Relaxed structures: PtGa2 on AlGaAs2(001)

The contact is strained to fit the semiconductor's face, in one or more orientations, and the learned potential PET-MAD chose the terminations. DFT then relaxed each cell, with the semiconductor's middle held.

A periodic cell with two interfaces (Al16As36Ga48Pt20), relaxed in r2SCAN:
120
Lattice="8.0294 0 0 0 8.0294 0 -2.0079 2.0025 38.3041" pbc="T T T"
As 2.007 0 0
As 6.022 0 0
As 2.007 4.015 0
As 6.022 4.015 0
Al 2.007 2.007 1.411
Al 6.022 2.007 1.411
Al 2.007 6.022 1.411
Al 6.022 6.022 1.411
As 0 2.007 2.822
As 4.015 2.007 2.822
As 0 6.022 2.822
As 4.015 6.022 2.822
Ga 0 4.015 4.245
Ga 4.015 4.015 4.245
Ga 0 8.029 4.245
Ga 4.015 8.029 4.245
As 2.007 4.012 5.678
As 6.022 4.012 5.678
As 2.007 8.027 5.678
As 6.022 8.027 5.678
Al 2.007 2.004 7.105
Al 6.022 2.004 7.105
Al 2.007 6.019 7.105
Al 6.022 6.019 7.105
As 0 2.002 8.529
As 4.014 2.002 8.529
As 0 6.017 8.529
As 4.014 6.017 8.529
Ga -0.001 4.009 9.96
Ga 4.014 4.009 9.96
Ga -0.001 8.024 9.96
Ga 4.014 8.024 9.96
As 2.007 4.005 11.37
As 6.021 4.005 11.37
As 2.007 8.02 11.37
As 6.021 8.02 11.37
Pt 2.008 1.998 12.823
Pt 6.023 1.998 12.823
Pt 2.009 6.013 12.823
Pt 6.023 6.013 12.823
Ga 2.009 4.006 14.328
Ga 6.024 4.006 14.328
Ga 2.009 8.021 14.328
Ga 6.024 8.021 14.328
Ga 0.001 1.998 14.366
Ga 4.016 1.998 14.366
Ga 0.001 6.013 14.366
Ga 4.016 6.013 14.366
Pt 0.002 4.006 15.945
Pt 4.016 4.006 15.945
Pt 0.002 8.021 15.945
Pt 4.016 8.021 15.945
Ga 0.001 1.998 17.528
Ga 4.015 1.998 17.528
Ga 0.001 6.013 17.528
Ga 4.015 6.013 17.528
Ga 2.008 4.005 17.56
Ga 6.023 4.005 17.56
Ga 2.008 8.02 17.56
Ga 6.023 8.02 17.56
Pt 2.008 1.998 19.161
Pt 6.023 1.998 19.161
Pt 2.008 6.013 19.161
Pt 6.023 6.013 19.161
Ga 0.001 1.996 20.759
Ga 4.015 1.996 20.759
Ga 2.008 4.005 20.796
Ga 6.023 4.005 20.796
Ga 0.001 6.011 20.759
Ga 4.015 6.011 20.759
Ga 2.008 8.02 20.796
Ga 6.023 8.02 20.796
Pt 0.001 4.002 22.372
Pt 4.016 4.002 22.372
Pt 0.001 8.017 22.372
Pt 4.016 8.017 22.372
Ga 2.008 4.005 23.941
Ga 6.023 4.005 23.941
Ga 2.008 8.02 23.941
Ga 6.023 8.02 23.941
Ga 0.001 1.995 23.988
Ga 4.015 1.995 23.988
Ga 0.001 6.01 23.988
Ga 4.015 6.01 23.988
Pt 2.008 1.998 25.482
Pt 6.023 1.998 25.482
Pt 2.008 6.013 25.482
Pt 6.023 6.013 25.482
As 0 2.004 26.947
As 4.015 2.004 26.947
As 0 6.019 26.947
As 4.015 6.019 26.947
Al 0 4.012 28.346
Al 4.015 4.012 28.346
Al 0 8.027 28.346
Al 4.015 8.027 28.346
As 2.007 4.011 29.773
As 6.022 4.011 29.773
As 2.007 8.026 29.773
As 6.022 8.026 29.773
Ga 2.007 2.004 31.199
Ga 6.022 2.004 31.199
Ga 2.007 6.018 31.199
Ga 6.022 6.018 31.199
As 0 2.003 32.625
As 4.015 2.003 32.625
As 0 6.017 32.625
As 4.015 6.017 32.625
Al -0.001 4.01 34.049
Al 4.014 4.01 34.049
Al -0.001 8.025 34.049
Al 4.014 8.025 34.049
As 2.007 4.01 35.46
As 6.021 4.01 35.46
As 2.007 8.025 35.46
As 6.021 8.025 35.46
Ga 2.007 2.003 36.882
Ga 6.021 2.003 36.882
Ga 2.007 6.017 36.882
Ga 6.021 6.017 36.882

A periodic cell with two interfaces (Al24As51Ga80Pt27), relaxed in r2SCAN:
182
Lattice="8.0294 0 0 0 12.0441 0 2.0006 4.0349 38.464" pbc="T T T"
As 2.007 0 0
As 6.022 0 0
As 2.007 4.015 0
As 6.022 4.015 0
As 2.007 8.029 0
As 6.022 8.029 0
Al 2.007 2.007 1.411
Al 6.022 2.007 1.411
Al 2.007 6.022 1.411
Al 6.022 6.022 1.411
Al 2.007 10.037 1.411
Al 6.022 10.037 1.411
As 4.015 2.007 2.822
As 8.029 2.007 2.822
As 4.015 6.022 2.822
As 8.029 6.022 2.822
As 4.015 10.037 2.822
As 8.029 10.037 2.822
Ga 4.015 4.015 4.245
Ga 8.029 4.015 4.245
Ga 4.015 8.029 4.245
Ga 8.029 8.029 4.245
Ga 4.015 12.044 4.245
Ga 8.029 12.044 4.245
As 2.007 4.013 5.623
As 6.022 4.013 5.623
As 2.006 8.02 5.696
As 6.023 8.02 5.696
As 2.006 12.048 5.696
As 6.023 12.048 5.696
Al 2.002 2.056 7.072
Al 6.023 2.056 7.072
Al 2.003 5.968 7.073
Al 6.024 5.968 7.073
Al 2.002 10.034 7.12
Al 6.022 10.034 7.12
As 4.013 2.131 8.479
As 8.027 2.139 8.49
As 4.013 5.892 8.48
As 8.028 5.881 8.491
As 4.012 10.033 8.559
As 8.027 10.033 8.569
Ga 4.012 7.92 9.841
Ga 8.026 7.914 9.844
Ga 4.011 12.146 9.839
Ga 8.026 12.151 9.845
Ga 4.01 4.01 10.18
Ga 8.024 4.008 10.217
As 2.006 7.522 11.163
As 6.017 7.523 11.163
As 2.007 12.552 11.159
As 6.016 12.551 11.16
Pt 4.011 4.019 12.632
Pt 8.024 4.017 12.686
Ga 2.004 2.45 12.777
Ga 6.016 2.449 12.777
Ga 2.002 5.589 12.789
Ga 6.018 5.59 12.789
As 4.01 10.04 13.202
Ga 1.922 8.609 13.279
Ga 6.099 8.611 13.279
Ga 1.926 11.476 13.282
Ga 6.095 11.475 13.282
Pt 8.026 10.045 13.689
Ga 4.01 2.698 14.838
Ga 4.01 5.359 14.828
Ga 8.024 2.685 14.906
Ga 8.024 5.369 14.895
Pt 2.03 6.909 15.135
Pt 5.989 6.91 15.135
Pt 2.03 13.189 15.128
Pt 5.989 13.188 15.128
Ga 4.009 8.508 15.313
Ga 4.009 11.59 15.305
Ga 8.024 8.38 15.485
Ga 8.024 11.718 15.478
Pt 4.01 4.035 17.106
Pt 8.025 4.038 17.194
Ga 1.994 2.467 17.267
Ga 6.026 2.468 17.266
Ga 1.997 5.602 17.279
Ga 6.024 5.601 17.279
Ga 2.022 8.442 17.338
Ga 5.996 8.442 17.337
Pt 4.01 10.056 17.348
Ga 2.022 11.668 17.338
Ga 5.997 11.668 17.338
Pt 8.024 10.055 17.419
Ga 4.008 2.682 19.381
Ga 8.023 2.674 19.418
Ga 4.009 5.389 19.383
Ga 8.024 5.404 19.419
Pt 2.008 13.146 19.448
Pt 6.009 13.146 19.448
Pt 2.011 6.973 19.456
Pt 6.007 6.973 19.456
Ga 4.009 8.608 19.463
Ga 8.024 8.584 19.496
Ga 4.008 11.512 19.461
Ga 8.023 11.532 19.494
Pt 4.008 10.061 21.542
Ga 1.998 2.457 21.63
Ga 6.016 2.457 21.63
Pt 4.007 4.037 21.572
Pt 8.021 4.039 21.606
Ga 1.999 5.618 21.636
Ga 6.014 5.618 21.636
Ga 2.007 8.434 21.63
Ga 6.007 8.433 21.631
Pt 8.023 10.059 21.555
Ga 2.006 11.689 21.628
Ga 6.009 11.689 21.628
Ga 4.008 8.57 23.651
Ga 8.022 8.569 23.661
Ga 4.008 11.553 23.651
Ga 8.023 11.552 23.66
Pt 2.001 6.943 23.799
Pt 6.014 6.943 23.799
Pt 2 13.178 23.796
Pt 6.015 13.178 23.797
Ga 4.007 2.711 23.859
Ga 8.022 2.718 23.892
Ga 4.007 5.363 23.861
Ga 8.021 5.359 23.894
Pt 4.005 10.061 25.618
Pt 8.02 10.06 25.63
Ga 2.006 5.505 25.903
Ga 6.008 5.505 25.902
Ga 2.001 8.396 25.916
Ga 6.011 8.396 25.915
Ga 2 11.727 25.915
Ga 6.012 11.726 25.914
Ga 2.006 14.615 25.9
Ga 6.009 14.615 25.899
Pt 4.007 4.038 26.47
Pt 8.022 4.037 26.454
As 4.008 8.092 27.462
As 8.022 8.076 27.454
As 4.008 12.028 27.462
As 8.022 12.043 27.456
Al 4.007 5.714 28.338
Al 8.022 5.697 28.342
Al 4.006 14.406 28.337
Al 8.021 14.422 28.342
Al 8.024 10.059 28.843
Al 4.01 10.059 28.861
As 2 5.975 29.836
As 6.015 5.975 29.836
As 1.999 14.143 29.836
As 6.014 14.143 29.836
As 1.998 10.058 30.175
As 6.022 10.058 30.175
Ga 2.001 4.037 31.347
Ga 6.014 4.037 31.347
Ga 1.999 7.939 31.378
Ga 6.018 7.939 31.378
Ga 1.999 12.178 31.378
Ga 6.018 12.178 31.378
As 4.008 4.035 32.785
As 8.022 4.035 32.784
As 4.008 8.013 32.797
As 8.023 8.013 32.8
As 4.008 12.102 32.796
As 8.023 12.102 32.799
Al 4.008 6.042 34.209
Al 8.023 6.042 34.209
Al 4.008 10.057 34.209
Al 8.023 10.057 34.209
Al 4.008 14.072 34.209
Al 8.023 14.072 34.209
As 2.001 6.042 35.62
As 6.015 6.042 35.62
As 2.001 10.057 35.62
As 6.015 10.057 35.62
As 2.001 14.072 35.62
As 6.015 14.072 35.62
Ga 2.001 4.035 37.042
Ga 6.015 4.035 37.042
Ga 2.001 8.05 37.042
Ga 6.015 8.05 37.042
Ga 2.001 12.064 37.042
Ga 6.015 12.064 37.042

A periodic cell with two interfaces (Al24As52Ga86Pt28), relaxed in r2SCAN:
190
Lattice="4.0147 4.0147 0 -12.0441 12.0441 0 4.4567 -1.8519 40.4429" pbc="T T T"
As -2.007 4.015 0
As 2.007 4.015 0
As -6.022 8.029 0
As -2.007 8.029 0
As -10.037 12.044 0
As -6.022 12.044 0
Al 2.007 2.007 1.411
Al -2.007 6.022 1.411
Al 2.007 6.022 1.411
Al -6.022 10.037 1.411
Al -2.007 10.037 1.411
Al -6.022 14.051 1.411
As 0 2.007 2.822
As -4.015 6.022 2.822
As 0 6.022 2.822
As -8.029 10.037 2.822
As -4.015 10.037 2.822
As -8.029 14.051 2.822
Ga 0 4.015 4.245
Ga 4.015 4.015 4.245
Ga -4.015 8.029 4.245
Ga 0 8.029 4.245
Ga -8.029 12.044 4.245
Ga -4.015 12.044 4.245
As -2.002 3.975 5.642
As -2.02 8.062 5.649
As 2.01 3.96 5.658
As -6.034 8.076 5.675
As -10.033 12.014 5.688
As -6.03 12.044 5.704
Al -1.996 6.015 6.979
Al 2.021 5.966 7.042
Al 2.031 1.967 7.111
Al -2.091 10.082 7.061
Al -6.054 10.052 7.159
Al -6.038 14.042 7.151
As -4.025 6.023 8.323
As -0.008 5.973 8.396
As -0.008 1.917 8.48
As -8.059 10.026 8.627
As -4.039 10.1 8.591
As -8.048 14.041 8.611
Ga -0.001 8.041 9.698
Ga -0.108 3.946 9.802
Ga -3.904 7.958 9.791
Ga 3.991 4.027 10.07
Ga -8.07 12.031 10.067
Ga -4.088 12.075 10.192
As -2.107 4.113 11.21
As -1.892 7.885 11.194
As 1.797 4.199 11.299
As -5.837 7.839 11.291
Ga 1.717 0.269 11.915
Ga -5.31 11.894 12.491
Pt -7.85 12.166 12.505
Ga -2.288 9.796 12.632
Ga 3.878 2.554 12.694
Ga 1.006 6.15 12.667
Ga -7.328 9.741 12.677
Pt -1.587 6.035 12.862
Pt 1.412 2.49 13.043
Pt -4.816 9.433 12.989
Ga -3.801 7.094 13.285
Ga -0.776 3.726 13.369
Pt 5.036 3.88 14.454
Ga -6.66 13.3 14.657
Ga 2.445 4.099 14.795
Ga -8.604 11.338 14.832
Ga -0.681 7.26 14.865
Pt -1.074 9.789 14.947
Pt -4.179 12.844 14.857
Ga -3.597 10.344 14.965
Ga -2.608 5.11 15.12
Pt 1.811 6.558 15.121
Ga -5.707 8.286 15.104
Ga 0.283 2.108 15.252
Ga 2.006 0.725 16.849
Ga 4.046 2.8 16.771
Pt -7.538 12.332 16.9
Pt 1.524 3.294 17.048
Ga -7.115 9.816 17.011
Ga -5.051 11.812 17.045
Ga -4.045 6.766 17.083
Ga -2.027 8.76 17.111
Pt -4.538 9.299 17.078
Ga -1.086 3.721 17.182
Pt -1.545 6.242 17.161
Ga 0.912 5.757 17.334
Pt 4.983 3.761 18.956
Ga 0.456 2.238 19.116
Ga -8.556 11.339 19.093
Ga -6.581 13.301 19.107
Ga 2.493 4.303 19.173
Ga -5.588 8.294 19.154
Pt -0.996 9.804 19.227
Ga -3.516 10.348 19.158
Pt -4.074 12.858 19.171
Ga -0.552 7.286 19.325
Ga -2.51 5.299 19.356
Pt 1.984 6.822 19.411
Ga 3.948 2.738 21.115
Ga 1.931 0.664 21.199
Pt 1.443 3.218 21.213
Pt -4.54 9.319 21.235
Ga -2.026 8.8 21.345
Ga -7.059 9.784 21.305
Ga -5.081 11.836 21.28
Pt -7.595 12.291 21.334
Ga -4.049 6.808 21.363
Ga -1.065 3.788 21.531
Ga 0.97 5.72 21.453
Pt -1.535 6.311 21.56
Ga 0.452 2.058 23.248
Pt 4.947 3.588 23.288
Ga -3.46 10.277 23.327
Ga -5.487 8.278 23.429
Pt -4.032 12.73 23.41
Ga 2.404 4.1 23.467
Pt -0.959 9.734 23.478
Ga -8.566 11.235 23.538
Pt 2.003 6.642 23.62
Ga -6.57 13.136 23.583
Ga -2.465 5.188 23.67
Ga -0.502 7.204 23.704
Ga 3.865 2.692 25.415
Pt 1.268 2.949 25.472
Pt -4.376 9.34 25.493
Ga -6.952 9.604 25.503
Ga 1.903 0.44 25.574
Ga 0.973 5.495 25.595
Ga -4.02 6.82 25.551
Ga -1.932 8.707 25.576
Ga -5.038 11.856 25.619
Ga -1.142 3.712 25.69
Pt -7.591 12.167 25.8
Pt -1.515 6.207 25.903
Ga 4.524 1.796 27.706
Ga 0.577 2.177 27.693
Ga -3.542 5.43 27.699
Ga 0.411 6.954 27.706
Ga -3.696 10.206 27.687
Ga -7.645 10.599 27.764
As 2.487 6.145 28.996
As -1.597 10.232 29.001
As -1.565 6.188 29.059
As 2.533 2.119 29.169
As 6.458 2.161 29.157
As -5.645 10.239 29.186
Al -1.501 4.148 30.45
Al 2.467 4.175 30.506
Al -5.596 8.179 30.515
Al -1.631 8.22 30.456
Al 2.425 0.143 30.59
Al -5.556 12.217 30.601
As 0.443 8.187 31.835
As 0.459 4.175 31.92
As -3.588 8.182 31.927
As 4.454 0.157 31.972
As 4.435 4.181 31.97
As -3.549 12.194 31.978
Ga -3.561 6.151 33.314
Ga 0.434 6.206 33.311
Ga 0.435 2.184 33.364
Ga 4.442 2.166 33.378
Ga -7.573 10.194 33.382
Ga -3.565 10.174 33.369
As 2.438 2.165 34.788
As 6.463 2.163 34.781
As -1.563 6.178 34.757
As 2.432 6.186 34.766
As -5.569 10.192 34.79
As -1.546 10.184 34.767
Al 2.449 0.155 36.187
Al -1.565 4.17 36.187
Al 2.449 4.17 36.187
Al -5.58 8.185 36.187
Al -1.565 8.185 36.187
Al -5.58 12.199 36.187
As 4.457 0.155 37.599
As 0.442 4.17 37.599
As 4.457 4.17 37.599
As -3.573 8.185 37.599
As 0.442 8.185 37.599
As -3.573 12.199 37.599
Ga 0.442 2.163 39.021
Ga 4.457 2.163 39.021
Ga -3.573 6.177 39.021
Ga 0.442 6.177 39.021
Ga -7.587 10.192 39.021
Ga -3.573 10.192 39.021

A periodic cell with two interfaces (Al18As35Ga59Pt25), relaxed in r2SCAN:
137
Lattice="4.0147 8.0294 0 -8.0294 4.0147 0 -2.7348 1.2995 34.2451" pbc="T T T"
As -6.022 4.015 0
As -2.007 4.015 0
As 2.007 4.015 0
As -2.007 8.029 0
As 2.007 8.029 0
Al -2.007 2.007 1.411
Al -6.022 6.022 1.411
Al -2.007 6.022 1.411
Al 2.007 6.022 1.411
Al -2.007 10.037 1.411
As -4.015 2.007 2.822
As 0 2.007 2.822
As -4.015 6.022 2.822
As 0 6.022 2.822
As -4.015 10.037 2.822
Ga -8.029 4.015 4.245
Ga -4.015 4.015 4.245
Ga 0 4.015 4.245
Ga -4.015 8.029 4.245
Ga 0 8.029 4.245
As -6.025 8.014 5.643
As -6.011 4.02 5.651
As -2.016 4.048 5.709
As -2.003 8.04 5.675
As 1.998 7.996 5.665
Al -2.094 1.985 7.054
Al -5.917 6.022 7.055
Al 2.066 5.966 7.081
Al -2.062 10.068 7.079
Al -2.009 6.079 7.167
As 0.006 1.817 8.284
As -0.085 9.944 8.51
As 0.115 6.031 8.582
As -4.021 6.203 8.618
As -4.013 9.819 8.564
Ga -0.273 3.855 9.601
Ga -3.606 4.072 9.681
Ga -4.663 11.818 9.718
Ga -1.28 7.992 10.054
Pt -3.816 8.039 10.464
Pt 1.06 7.269 10.792
Pt -7.719 5.759 10.942
Pt -1.083 10.469 10.986
Pt -1.825 4.574 11.343
Ga -5.749 6.958 11.935
Ga -5.405 9.592 11.957
Ga -3.101 6.47 12.333
Ga -6.476 4.085 12.35
Ga 2.715 8.386 12.391
Ga -2.736 9.249 12.463
Ga -0.248 6.035 12.622
Ga 0.061 8.826 12.57
Ga -3.679 3.637 12.67
Ga -0.48 3.132 12.836
Pt -4.889 5.475 13.91
Pt -6.718 8.501 13.927
Pt -4.125 10.768 13.953
Pt -2.343 2.011 14.103
Pt -1.583 7.642 14.11
Ga -6.45 4.061 15.392
Ga -3.575 3.761 15.543
Ga -0.243 6 15.555
Ga -3.197 6.455 15.644
Ga -2.819 9.269 15.611
Ga -0.666 3.224 15.66
Ga -6.005 6.828 15.727
Ga 0.027 8.88 15.699
Ga -5.184 12.437 15.662
Ga -5.525 9.702 15.799
Pt -5.21 2.604 17.097
Pt -1.88 4.867 17.2
Pt -7.567 5.522 17.299
Pt 1.217 7.277 17.31
Pt -4.386 8.015 17.276
Ga -2.751 9.319 18.638
Ga -0.762 3.204 18.813
Ga -3.539 3.668 18.765
Ga -3.147 6.447 18.844
Ga -0.041 8.947 18.767
Ga -0.425 6.166 18.935
Ga -5.961 6.816 18.878
Ga -5.548 9.661 18.871
Ga -5.134 12.362 18.937
Ga -6.36 3.994 18.955
Pt -2.432 2.004 20.379
Pt -7.183 8.492 20.361
Pt -4.715 5.212 20.461
Pt -1.726 7.935 20.48
Pt -3.797 10.576 20.58
Ga -0.431 6.134 21.808
Ga -5.313 12.251 21.761
Ga -0.817 3.298 21.859
Ga -3.256 6.587 22.028
Ga -6.033 6.821 21.99
Ga -3.528 3.621 22.103
Ga -6.205 3.864 22.109
Ga 0.002 8.963 22.082
Ga -5.543 9.431 22.159
Ga -2.771 9.226 22.559
Pt -7.787 5.481 23.179
Pt -1.891 4.973 23.427
Pt 1.166 7.131 23.411
Pt -4.528 7.822 23.823
Pt -4.967 2.437 23.921
Al -4.746 11.749 24.611
Al -8.717 7.175 24.656
Al -0.721 8.095 24.724
As -2.991 3.249 25.557
As -2.833 7.337 25.64
As -6.466 7.368 25.585
As -2.645 11.218 25.686
As -6.74 11.355 26.012
Ga -6.61 5.319 27.025
Ga -2.806 5.279 27.041
Ga -6.75 9.21 27.204
Ga -2.798 9.292 27.179
Ga -2.705 1.438 27.257
As -8.651 5.335 28.54
As -0.787 5.288 28.527
As -4.721 5.312 28.581
As -4.761 9.321 28.625
As -0.753 9.335 28.595
Al -4.742 3.307 29.99
Al -8.757 7.322 29.99
Al -4.742 7.322 29.99
Al -0.727 7.322 29.99
Al -4.742 11.336 29.99
As -2.735 3.307 31.401
As -6.749 7.322 31.401
As -2.735 7.322 31.401
As -6.749 11.336 31.401
As -2.735 11.336 31.401
Ga -6.749 5.314 32.823
Ga -2.735 5.314 32.823
Ga -6.749 9.329 32.823
Ga -2.735 9.329 32.823
Ga 1.28 9.329 32.823
